Relaxed structures: Os(0001) on HfN(110) (rock salt structure)

The metal film is strained to fit the substrate, and the learned potential PET-MAD placed it. DFT then relaxed the substrate's upper half and the film's two nearest planes, with the rest of the film rigid.

The interface (36 Hf, 36 N and 56 Os atoms), relaxed in r2SCAN+rVV10:
128
Lattice="0 4.515 0 -19.1557 0 0 0 0 27.8865" pbc="T T F"
Hf -15.965 0.004 5.5
Hf -12.772 0.004 5.5
Hf -9.579 0.004 5.5
Hf -6.387 0.004 5.5
Hf -3.194 0.004 5.5
Hf -0.002 0.004 5.5
N -15.965 2.262 5.567
N -12.772 2.262 5.567
N -9.579 2.262 5.567
N -6.387 2.262 5.567
N -3.194 2.262 5.567
N -0.002 2.262 5.567
N -17.561 0.005 7.036
N -14.368 0.005 7.036
N -11.175 0.005 7.036
N -7.983 0.005 7.036
N -4.79 0.005 7.036
N -1.597 0.005 7.036
Hf -17.561 2.262 6.962
Hf -14.369 2.262 6.962
Hf -11.176 2.262 6.962
Hf -7.983 2.262 6.962
Hf -4.791 2.262 6.962
Hf -1.598 2.262 6.962
Hf -15.963 0 8.647
Hf -12.771 0 8.647
Hf -9.578 0 8.647
Hf -6.385 0 8.647
Hf -3.193 0 8.647
Hf 0 0 8.647
N -15.963 2.257 8.647
N -12.771 2.257 8.647
N -9.578 2.257 8.647
N -6.385 2.257 8.647
N -3.193 2.257 8.647
N 0 2.257 8.647
N -17.585 0 10.249
N -4.767 0.001 10.246
N -1.6 0.002 10.244
Hf -17.575 2.258 10.261
Hf -14.377 2.255 10.268
Hf -11.175 2.254 10.271
Hf -7.969 2.256 10.266
Hf -4.773 2.259 10.258
Hf -1.599 2.26 10.254
N -14.385 4.513 10.258
N -11.172 4.512 10.261
N -7.959 4.514 10.256
Hf -6.301 0.001 11.906
Hf -3.164 0.006 11.897
Hf -0.048 0.005 11.898
N -16.046 2.256 11.878
N -12.81 2.25 11.935
N -9.517 2.252 11.918
N -6.309 2.258 11.87
N -3.167 2.261 11.857
N -0.044 2.26 11.859
Hf -16.051 4.513 11.911
Hf -12.81 4.508 11.936
Hf -9.519 4.509 11.928
N -14.461 4.509 13.247
N -11.158 4.505 13.207
N -17.66 0.001 13.339
N -7.876 4.511 13.268
N -4.706 0.003 13.353
N -1.61 0.006 13.366
Hf -14.518 2.244 13.503
Hf -11.144 2.243 13.485
Hf -7.827 2.249 13.512
Hf -17.676 2.261 13.535
Hf -4.697 2.264 13.541
Hf -1.612 2.268 13.55
Os -4.454 0.004 15.739
Os -1.647 0.003 15.716
Os -18 0.005 15.755
Os -15.259 0.007 15.893
Os -7.215 0.007 15.858
Os -16.558 2.26 15.905
Os -5.9 2.259 15.892
Os -3.069 2.259 15.871
Os -0.215 2.26 15.874
Os -12.577 0.004 15.993
Os -9.909 0.005 15.976
Os -13.867 2.268 15.992
Os -8.628 2.264 15.963
Os -11.249 2.273 16.052
Os -16.703 0.726 18.002
Os -5.768 0.724 17.988
Os -3.028 0.717 17.96
Os -0.283 0.718 17.963
Os -18.062 2.992 18.038
Os -4.406 2.991 18.028
Os -1.655 2.99 18.018
Os -13.974 0.731 18.077
Os -11.234 0.733 18.113
Os -8.496 0.731 18.058
Os -15.33 2.996 18.088
Os -12.602 2.995 18.141
Os -9.869 2.995 18.13
Os -7.141 2.995 18.073
Os -16.708 2.25 20.223
Os -13.972 2.25 20.223
Os -11.235 2.25 20.223
Os -8.498 2.25 20.223
Os -5.762 2.25 20.223
Os -3.025 2.25 20.223
Os -0.289 2.25 20.223
Os -18.076 4.508 20.223
Os -15.34 4.508 20.223
Os -12.603 4.508 20.223
Os -9.867 4.508 20.223
Os -7.13 4.508 20.223
Os -4.394 4.508 20.223
Os -1.657 4.508 20.223
Os -16.708 0.745 22.378
Os -13.972 0.745 22.378
Os -11.235 0.745 22.378
Os -8.498 0.745 22.378
Os -5.762 0.745 22.378
Os -3.025 0.745 22.378
Os -0.289 0.745 22.378
Os -18.076 3.003 22.378
Os -15.34 3.003 22.378
Os -12.603 3.003 22.378
Os -9.867 3.003 22.378
Os -7.13 3.003 22.378
Os -4.394 3.003 22.378
Os -1.657 3.003 22.378

The substrate's slab alone (36 Hf and 36 N atoms), relaxed in r2SCAN+rVV10:
72
Lattice="0 4.515 0 -19.1557 0 0 0 0 27.8865" pbc="T T F"
Hf -15.965 0.004 5.5
Hf -12.772 0.004 5.5
Hf -9.579 0.004 5.5
Hf -6.387 0.004 5.5
Hf -3.194 0.004 5.5
Hf -0.002 0.004 5.5
N -15.965 2.262 5.567
N -12.772 2.262 5.567
N -9.579 2.262 5.567
N -6.387 2.262 5.567
N -3.194 2.262 5.567
N -0.002 2.262 5.567
N -17.561 0.005 7.036
N -14.368 0.005 7.036
N -11.175 0.005 7.036
N -7.983 0.005 7.036
N -4.79 0.005 7.036
N -1.597 0.005 7.036
Hf -17.561 2.262 6.962
Hf -14.369 2.262 6.962
Hf -11.176 2.262 6.962
Hf -7.983 2.262 6.962
Hf -4.791 2.262 6.962
Hf -1.598 2.262 6.962
Hf -15.963 0 8.647
Hf -12.771 0 8.647
Hf -9.578 0 8.647
Hf -6.385 0 8.647
Hf -3.193 0 8.647
Hf 0 0 8.647
N -15.963 2.257 8.647
N -12.771 2.257 8.647
N -9.578 2.257 8.647
N -6.385 2.257 8.647
N -3.193 2.257 8.647
N 0 2.257 8.647
N -17.559 0.001 10.251
N -14.367 0.001 10.251
N -11.174 0.001 10.251
N -7.981 0.001 10.251
N -4.789 0.001 10.251
N -1.596 0.001 10.251
Hf -17.559 2.258 10.283
Hf -14.366 2.258 10.283
Hf -11.174 2.258 10.283
Hf -7.981 2.258 10.283
Hf -4.788 2.258 10.283
Hf -1.596 2.258 10.283
N -15.963 2.256 11.881
N -12.77 2.256 11.881
N -9.577 2.256 11.881
N -6.385 2.256 11.881
N -3.192 2.256 11.881
N 0.001 2.256 11.881
Hf -15.962 4.513 11.948
Hf -12.77 4.513 11.948
Hf -9.577 4.513 11.948
Hf -6.385 4.513 11.948
Hf -3.192 4.513 11.948
Hf 0.001 4.513 11.948
N -17.559 0 13.346
N -14.366 0 13.346
N -11.174 0 13.346
N -7.981 0 13.346
N -4.788 0 13.346
N -1.596 0 13.346
Hf -17.559 2.255 13.413
Hf -14.366 2.255 13.413
Hf -11.174 2.255 13.413
Hf -7.981 2.255 13.413
Hf -4.788 2.255 13.413
Hf -1.596 2.255 13.413

The strained film alone (56 Os atoms), relaxed in r2SCAN+rVV10:
56
Lattice="0 4.515 0 -19.1557 0 0 0 0 27.8865" pbc="T T F"
Os -18.104 0.932 15.504
Os -15.368 0.932 15.504
Os -12.631 0.932 15.504
Os -9.895 0.932 15.504
Os -7.158 0.932 15.504
Os -4.422 0.932 15.504
Os -1.685 0.932 15.504
Os -16.736 3.189 15.504
Os -13.999 3.189 15.504
Os -11.263 3.189 15.504
Os -8.526 3.189 15.504
Os -5.79 3.189 15.504
Os -3.053 3.189 15.504
Os -0.317 3.189 15.504
Os -16.736 1.669 17.623
Os -13.999 1.669 17.623
Os -11.263 1.669 17.623
Os -8.526 1.669 17.623
Os -5.79 1.669 17.623
Os -3.053 1.669 17.623
Os -0.317 1.669 17.623
Os -18.104 3.927 17.623
Os -15.368 3.927 17.623
Os -12.631 3.927 17.623
Os -9.895 3.927 17.623
Os -7.158 3.927 17.623
Os -4.422 3.927 17.623
Os -1.685 3.927 17.623
Os -18.104 0.938 19.797
Os -15.368 0.938 19.797
Os -12.631 0.938 19.797
Os -9.895 0.938 19.797
Os -7.158 0.938 19.797
Os -4.421 0.938 19.797
Os -1.685 0.938 19.797
Os -16.736 3.195 19.797
Os -13.999 3.195 19.797
Os -11.263 3.195 19.797
Os -8.526 3.195 19.797
Os -5.79 3.195 19.797
Os -3.053 3.195 19.797
Os -0.317 3.195 19.797
Os -16.736 1.69 21.953
Os -13.999 1.69 21.953
Os -11.263 1.69 21.953
Os -8.526 1.69 21.953
Os -5.79 1.69 21.953
Os -3.053 1.69 21.953
Os -0.317 1.69 21.953
Os -18.104 3.947 21.953
Os -15.368 3.947 21.953
Os -12.631 3.947 21.953
Os -9.895 3.947 21.953
Os -7.158 3.947 21.953
Os -4.421 3.947 21.953
Os -1.685 3.947 21.953
